Relaxed structures from a DFT study of the etch step *Hf + *NH2 + HI(g) → *Hf-I + NH3(g) (HI turning NH2 into NH3) on aminated monoclinic HfO2(001), with 3.8 bridging NH2 and 3.8 bridging OH per nm²

They can include metastable forms and reference structures, such as a clean host or a free molecule. Learned potentials proposed many of the starting structures, and made any amorphous part.

A slab (H22Hf32IN7O64), relaxed in r2SCAN+rVV10 with the first 40 atoms held:
126
Lattice="10.179 0 0 0 10.3684 0 0 0 27.5" pbc="T T F"
H 9.373 1.047 6
H 4.284 1.05 6.001
H 4.287 6.232 6
H 9.374 6.232 6.001
H 3.098 2.048 6.49
H 8.188 2.046 6.488
H 3.101 7.231 6.486
H 8.187 7.23 6.488
N 3.767 1.36 6.815
N 8.857 1.359 6.814
N 3.769 6.543 6.813
N 8.856 6.543 6.815
O 4.429 3.962 7.258
O 9.518 3.962 7.258
O 4.428 9.146 7.258
O 9.518 9.146 7.258
H 0.518 0.019 7.366
H 5.608 0.019 7.365
H 0.519 5.203 7.365
H 5.607 5.203 7.37
O 1.145 0.739 7.639
O 6.234 0.739 7.64
O 1.146 5.925 7.638
O 6.234 5.923 7.642
Hf 2.993 4.974 8.156
Hf 8.082 4.974 8.157
Hf 2.992 10.159 8.157
Hf 8.082 10.158 8.157
Hf 5.071 2.413 8.383
Hf 10.161 2.412 8.382
Hf 5.071 7.597 8.383
Hf 10.16 7.596 8.383
O 1.775 3.385 8.637
O 6.864 3.384 8.637
O 1.775 8.568 8.637
O 6.864 8.569 8.637
O 3.574 1.24 9.471
O 8.664 1.239 9.47
O 3.574 6.424 9.47
O 8.663 6.423 9.471
O 4.033 3.897 9.782
O 9.126 3.892 9.79
O 4.037 9.076 9.779
O 9.126 9.079 9.781
O 0.798 1.668 10.289
O 5.879 1.687 10.325
O 0.802 6.841 10.302
O 5.871 6.875 10.319
Hf 2.452 2.779 10.65
Hf 7.551 2.779 10.672
Hf 2.462 7.956 10.66
Hf 7.549 7.961 10.656
Hf 4.714 0.215 11.109
Hf 9.784 0.242 11.104
Hf 4.698 5.413 11.109
Hf 9.784 5.415 11.118
O 1.269 4.239 11.437
O 6.422 4.313 11.363
O 1.3 9.46 11.381
O 6.415 9.472 11.392
O 3.14 1.341 12.03
O 3.138 6.522 12.048
O 8.223 6.533 12.044
O 8.221 1.341 12.059
O 3.589 3.862 12.341
O 3.63 9.028 12.346
O 8.713 3.86 12.394
O 8.724 9.059 12.356
O 0.401 0.969 12.941
O 5.434 0.862 13.004
O 0.386 6.138 12.96
O 5.46 6.074 12.989
Hf 2.037 4.958 13.304
Hf 7.149 4.958 13.279
Hf 2.048 10.125 13.267
Hf 7.156 10.134 13.31
Hf 4.221 2.374 13.672
Hf 4.316 7.577 13.727
Hf 9.401 7.629 13.709
Hf 9.399 2.38 13.773
O 5.928 3.48 13.958
O 6.018 8.638 14.07
O 0.884 8.713 14.081
O 0.757 3.674 14.25
O 2.666 1.247 14.593
O 7.8 1.28 14.63
O 2.776 6.423 14.615
O 7.866 6.476 14.601
O 3.166 3.876 14.949
O 3.21 9.069 14.916
O 8.193 3.924 15.028
O 8.314 9.142 14.994
O 4.949 1.745 15.602
O 10.136 1.655 15.634
O 0.015 6.874 15.646
O 5.075 6.915 15.748
Hf 6.63 2.709 15.851
Hf 6.835 7.907 16.002
Hf 1.744 7.95 16.021
Hf 1.659 2.745 16.088
Hf 3.755 0.187 16.21
Hf 8.997 5.419 16.166
Hf 3.787 5.369 16.256
Hf 8.826 0.294 16.417
O 5.631 9.623 16.648
O 0.434 9.433 16.743
O 5.693 4.358 16.791
O 2.533 1.35 17.147
O 7.355 1.442 17.15
O 0.087 4.059 17.073
H 6.327 5.067 17.075
O 7.583 6.255 17.147
O 2.489 6.506 17.145
H 6.195 10.307 17.063
H 0.8 9.907 17.509
N 2.844 3.946 17.625
N 7.945 8.972 17.633
N 2.967 9.086 17.613
H 10.061 3.537 17.88
H 3.569 8.366 17.995
H 8.685 8.386 18.005
H 3.364 3.229 18.116
H 2.29 4.446 18.31
H 7.415 9.272 18.445
H 2.494 9.513 18.405
I 9.951 1.295 19.137

A slab (H22Hf32IN7O64), relaxed in r2SCAN+rVV10 with the first 40 atoms held:
126
Lattice="10.179 0 0 0 10.3684 0 0 0 27.5" pbc="T T F"
H 4.284 1.05 6.001
H 9.374 1.047 6
H 4.287 6.232 6
H 9.374 6.232 6.001
H 3.098 2.048 6.49
H 8.188 2.046 6.488
H 3.101 7.232 6.486
H 8.187 7.23 6.488
N 3.767 1.36 6.815
N 8.857 1.359 6.814
N 3.769 6.544 6.813
N 8.856 6.543 6.814
O 4.429 3.962 7.258
O 9.518 3.962 7.258
O 4.428 9.146 7.258
O 9.518 9.146 7.258
H 0.518 0.019 7.366
H 5.608 0.019 7.366
H 0.519 5.203 7.366
H 5.607 5.203 7.37
O 1.145 0.739 7.639
O 6.234 0.739 7.64
O 1.146 5.924 7.638
O 6.234 5.924 7.642
Hf 2.993 4.974 8.156
Hf 8.082 4.974 8.157
Hf 2.992 10.158 8.157
Hf 8.082 10.158 8.157
Hf 5.071 2.412 8.382
Hf 10.161 2.412 8.382
Hf 5.071 7.597 8.382
Hf 10.16 7.596 8.382
O 1.775 3.385 8.637
O 6.864 3.384 8.637
O 1.775 8.568 8.637
O 6.864 8.569 8.637
O 3.574 1.24 9.471
O 8.664 1.239 9.47
O 3.574 6.424 9.47
O 8.663 6.423 9.471
O 4.039 3.895 9.772
O 9.128 3.896 9.772
O 4.042 9.083 9.771
O 9.124 9.081 9.787
O 0.779 1.694 10.333
O 5.872 1.691 10.327
O 0.782 6.878 10.326
O 5.871 6.877 10.328
Hf 2.466 2.773 10.657
Hf 7.554 2.775 10.654
Hf 2.461 7.967 10.652
Hf 7.548 7.962 10.664
Hf 4.704 0.221 11.11
Hf 9.786 0.225 11.117
Hf 4.699 5.403 11.105
Hf 9.787 5.409 11.104
O 1.323 4.302 11.362
O 6.413 4.301 11.363
O 1.326 9.499 11.359
O 6.421 9.492 11.376
O 3.137 1.334 12.048
O 8.218 1.338 12.048
O 3.128 6.521 12.039
O 8.22 6.524 12.045
O 3.626 3.839 12.331
O 8.715 3.844 12.327
O 3.626 9.028 12.319
O 8.715 9.038 12.377
O 0.342 0.869 13.026
O 5.437 0.863 13.02
O 0.332 6.041 13.008
O 5.429 6.048 13.004
Hf 2.053 4.942 13.263
Hf 7.148 4.951 13.266
Hf 2.059 10.134 13.272
Hf 7.151 10.137 13.295
Hf 4.292 2.396 13.723
Hf 9.379 2.415 13.713
Hf 4.27 7.578 13.688
Hf 9.391 7.577 13.732
O 0.904 3.46 14.03
O 5.989 3.465 14.03
O 0.928 8.608 13.98
O 5.995 8.625 14.01
O 2.718 1.268 14.616
O 7.832 1.279 14.609
O 2.712 6.449 14.597
O 7.792 6.465 14.605
O 3.191 3.927 14.903
O 8.285 3.957 14.905
O 3.218 9.115 14.891
O 8.261 9.124 15.027
O 4.976 1.806 15.745
O 4.955 6.982 15.703
O 10.074 6.986 15.717
O 10.04 1.86 15.767
Hf 6.708 7.905 15.948
Hf 1.693 2.765 15.994
Hf 6.774 2.769 15.989
Hf 1.697 7.935 15.965
Hf 3.772 0.203 16.232
Hf 3.747 5.381 16.225
Hf 8.839 5.418 16.239
Hf 8.896 0.27 16.256
O 0.626 9.709 16.467
O 0.526 4.458 16.683
O 5.608 4.452 16.694
O 5.662 9.604 16.705
H 1.212 0.022 16.892
H 1.14 5.174 16.993
H 6.224 5.169 16.997
O 2.351 1.239 17.135
O 7.401 1.236 17.112
O 2.337 6.412 17.13
O 7.367 6.433 17.109
H 6.274 10.306 17.057
N 2.975 3.826 17.565
N 8.065 3.846 17.565
N 2.973 9.009 17.556
H 3.63 3.131 17.903
H 8.732 3.16 17.901
H 3.615 8.316 17.923
H 2.426 9.333 18.347
H 2.454 4.149 18.372
H 7.541 4.151 18.378
I 8.508 9.008 18.645

A slab (H22Hf32IN7O64), relaxed in r2SCAN+rVV10 with the first 40 atoms held:
126
Lattice="10.179 0 0 0 10.3684 0 0 0 27.5" pbc="T T F"
H 4.28 1.05 6
H 9.37 1.05 6
H 4.29 6.23 6
H 9.37 6.23 6
H 3.1 2.05 6.49
H 8.19 2.05 6.49
H 3.1 7.23 6.49
H 8.19 7.23 6.49
N 3.77 1.36 6.82
N 8.86 1.36 6.81
N 3.77 6.54 6.81
N 8.86 6.54 6.81
O 4.43 3.96 7.26
O 9.52 3.96 7.26
O 4.43 9.15 7.26
O 9.52 9.15 7.26
H 0.52 0.02 7.37
H 5.61 0.02 7.37
H 0.52 5.2 7.37
H 5.61 5.2 7.37
O 1.15 0.74 7.64
O 6.23 0.74 7.64
O 1.15 5.92 7.64
O 6.23 5.92 7.64
Hf 2.99 4.97 8.16
Hf 8.08 4.97 8.16
Hf 2.99 10.16 8.16
Hf 8.08 10.16 8.16
Hf 5.07 2.41 8.38
Hf 10.16 2.41 8.38
Hf 5.07 7.6 8.38
Hf 10.16 7.6 8.38
O 1.78 3.38 8.64
O 6.86 3.38 8.64
O 1.77 8.57 8.64
O 6.86 8.57 8.64
O 3.57 1.24 9.47
O 8.66 1.24 9.47
O 3.57 6.42 9.47
O 8.66 6.42 9.47
O 4.042 3.896 9.775
O 9.122 3.894 9.788
O 4.036 9.077 9.773
O 9.125 9.08 9.772
O 0.779 1.691 10.326
O 5.869 1.689 10.329
O 0.774 6.878 10.333
O 5.869 6.875 10.328
Hf 2.46 2.781 10.654
Hf 7.545 2.776 10.666
Hf 2.463 7.954 10.657
Hf 7.552 7.956 10.656
Hf 4.697 0.217 11.106
Hf 9.786 0.224 11.105
Hf 4.702 5.404 11.11
Hf 9.784 5.408 11.117
O 1.322 4.311 11.36
O 6.418 4.305 11.377
O 1.32 9.483 11.363
O 6.41 9.482 11.365
O 3.126 1.333 12.041
O 8.218 1.336 12.045
O 3.134 6.515 12.049
O 8.215 6.519 12.049
O 3.623 3.841 12.32
O 3.624 9.02 12.332
O 8.713 9.024 12.327
O 8.712 3.85 12.378
O 0.33 0.855 13.008
O 5.427 0.861 13.006
O 5.434 6.043 13.021
O 0.339 6.051 13.026
Hf 2.056 4.947 13.273
Hf 7.149 4.95 13.296
Hf 2.051 10.124 13.264
Hf 7.145 10.132 13.266
Hf 4.268 2.391 13.69
Hf 9.388 2.39 13.733
Hf 4.289 7.577 13.723
Hf 9.377 7.596 13.713
O 0.924 3.423 13.983
O 5.992 3.438 14.011
O 0.901 8.642 14.032
O 5.987 8.645 14.03
O 2.709 1.262 14.598
O 7.791 1.279 14.605
O 2.716 6.45 14.616
O 7.83 6.46 14.61
O 3.215 3.928 14.892
O 3.188 9.109 14.903
O 8.283 9.138 14.905
O 8.258 3.937 15.027
O 4.951 1.796 15.705
O 10.071 1.799 15.719
O 4.974 6.988 15.746
O 10.038 7.04 15.768
Hf 6.706 2.718 15.95
Hf 1.694 2.748 15.967
Hf 1.691 7.946 15.995
Hf 6.771 7.95 15.989
Hf 3.744 0.194 16.226
Hf 8.837 0.23 16.24
Hf 3.77 5.384 16.233
Hf 8.893 5.451 16.257
O 0.622 4.52 16.476
O 5.659 4.417 16.705
O 0.523 9.639 16.685
O 5.605 9.633 16.694
H 1.209 5.202 16.898
H 1.137 10.354 16.994
H 6.223 10.351 16.995
O 2.333 1.225 17.13
O 7.363 1.242 17.109
H 6.271 5.118 17.057
O 2.348 6.42 17.136
O 7.399 6.417 17.113
N 2.973 3.822 17.557
N 2.973 9.008 17.566
N 8.062 9.027 17.566
H 3.617 3.131 17.923
H 3.628 8.313 17.903
H 8.728 8.341 17.903
H 2.426 4.144 18.349
H 2.451 9.33 18.373
H 7.537 9.332 18.378
I 8.495 3.815 18.641

A slab (H22Hf32IN7O64), relaxed in r2SCAN+rVV10 with the first 40 atoms held:
126
Lattice="10.179 0 0 0 10.3684 0 0 0 27.5" pbc="T T F"
H 9.373 1.047 6
H 4.284 1.05 6.001
H 4.287 6.232 6
H 9.374 6.232 6.001
H 3.098 2.048 6.49
H 8.188 2.046 6.488
H 3.101 7.231 6.486
H 8.187 7.23 6.488
N 3.767 1.36 6.815
N 8.857 1.359 6.814
N 3.769 6.543 6.813
N 8.856 6.543 6.815
O 4.429 3.962 7.258
O 9.518 3.962 7.258
O 4.428 9.146 7.258
O 9.518 9.146 7.258
H 0.518 0.019 7.366
H 5.608 0.019 7.365
H 0.519 5.203 7.365
H 5.607 5.203 7.37
O 1.145 0.739 7.639
O 6.234 0.739 7.64
O 1.146 5.925 7.638
O 6.234 5.923 7.642
Hf 2.993 4.974 8.156
Hf 8.082 4.974 8.157
Hf 2.992 10.159 8.157
Hf 8.082 10.158 8.157
Hf 5.071 2.413 8.383
Hf 10.161 2.412 8.382
Hf 5.071 7.597 8.383
Hf 10.16 7.596 8.383
O 1.775 3.385 8.637
O 6.864 3.384 8.637
O 1.775 8.568 8.637
O 6.864 8.569 8.637
O 3.574 1.24 9.471
O 8.664 1.239 9.47
O 3.574 6.424 9.47
O 8.663 6.423 9.471
O 4.036 3.894 9.777
O 9.129 3.895 9.772
O 4.04 9.082 9.777
O 9.121 9.076 9.797
O 0.792 1.67 10.313
O 5.875 1.69 10.322
O 0.795 6.86 10.298
O 5.872 6.876 10.327
Hf 2.458 7.964 10.649
Hf 2.463 2.772 10.658
Hf 7.555 2.777 10.653
Hf 7.543 7.967 10.676
Hf 4.715 0.222 11.113
Hf 9.785 0.228 11.119
Hf 4.699 5.404 11.106
Hf 9.784 5.423 11.099
O 1.304 4.284 11.374
O 6.408 4.295 11.369
O 1.294 9.452 11.398
O 6.431 9.497 11.386
O 3.145 1.335 12.046
O 3.134 6.528 12.035
O 8.22 1.343 12.051
O 8.219 6.529 12.054
O 3.617 3.848 12.343
O 8.718 3.859 12.327
O 3.614 9.035 12.33
O 8.714 9.053 12.42
O 0.378 0.924 12.975
O 5.454 0.875 13.01
O 0.374 6.122 12.956
O 5.432 6.054 12.999
Hf 2.041 4.938 13.268
Hf 7.144 4.946 13.27
Hf 2.052 10.138 13.281
Hf 7.167 10.157 13.326
Hf 4.288 2.385 13.722
Hf 9.395 2.425 13.699
Hf 4.252 7.568 13.681
Hf 9.393 7.57 13.764
O 5.98 3.474 14.04
O 5.977 8.643 13.992
O 0.885 3.509 14.069
O 0.832 8.749 14.131
O 2.725 1.25 14.609
O 7.863 1.313 14.619
O 2.702 6.434 14.592
O 7.773 6.461 14.619
O 3.192 3.898 14.933
O 8.287 3.958 14.912
O 3.19 9.081 14.909
O 8.237 9.153 15.135
O 10.134 6.841 15.628
O 5.008 1.767 15.701
O 10.119 1.77 15.683
O 4.947 6.948 15.684
Hf 6.672 7.906 15.897
Hf 6.779 2.736 15.965
Hf 1.719 2.751 16.046
Hf 1.68 7.923 16.002
Hf 3.791 0.182 16.236
Hf 3.733 5.371 16.228
Hf 8.821 5.423 16.266
Hf 8.963 0.336 16.361
O 0.479 4.407 16.743
O 5.614 4.453 16.68
O 5.687 9.547 16.773
O 0.269 9.253 16.854
H 6.306 10.312 17.012
O 7.321 1.128 17.081
O 2.493 1.293 17.133
H 1.093 5.113 17.051
H 6.186 5.1 17.128
O 2.341 6.417 17.139
O 7.554 6.678 17.18
N 8.009 3.817 17.562
N 2.976 3.866 17.613
N 2.92 9.043 17.58
H 0.538 9.56 17.74
H 8.726 3.18 17.912
H 3.595 3.145 17.962
H 3.518 8.337 17.996
H 7.474 4.059 18.39
H 2.441 4.194 18.41
H 2.452 9.508 18.353
I 9.79 0.927 19.192
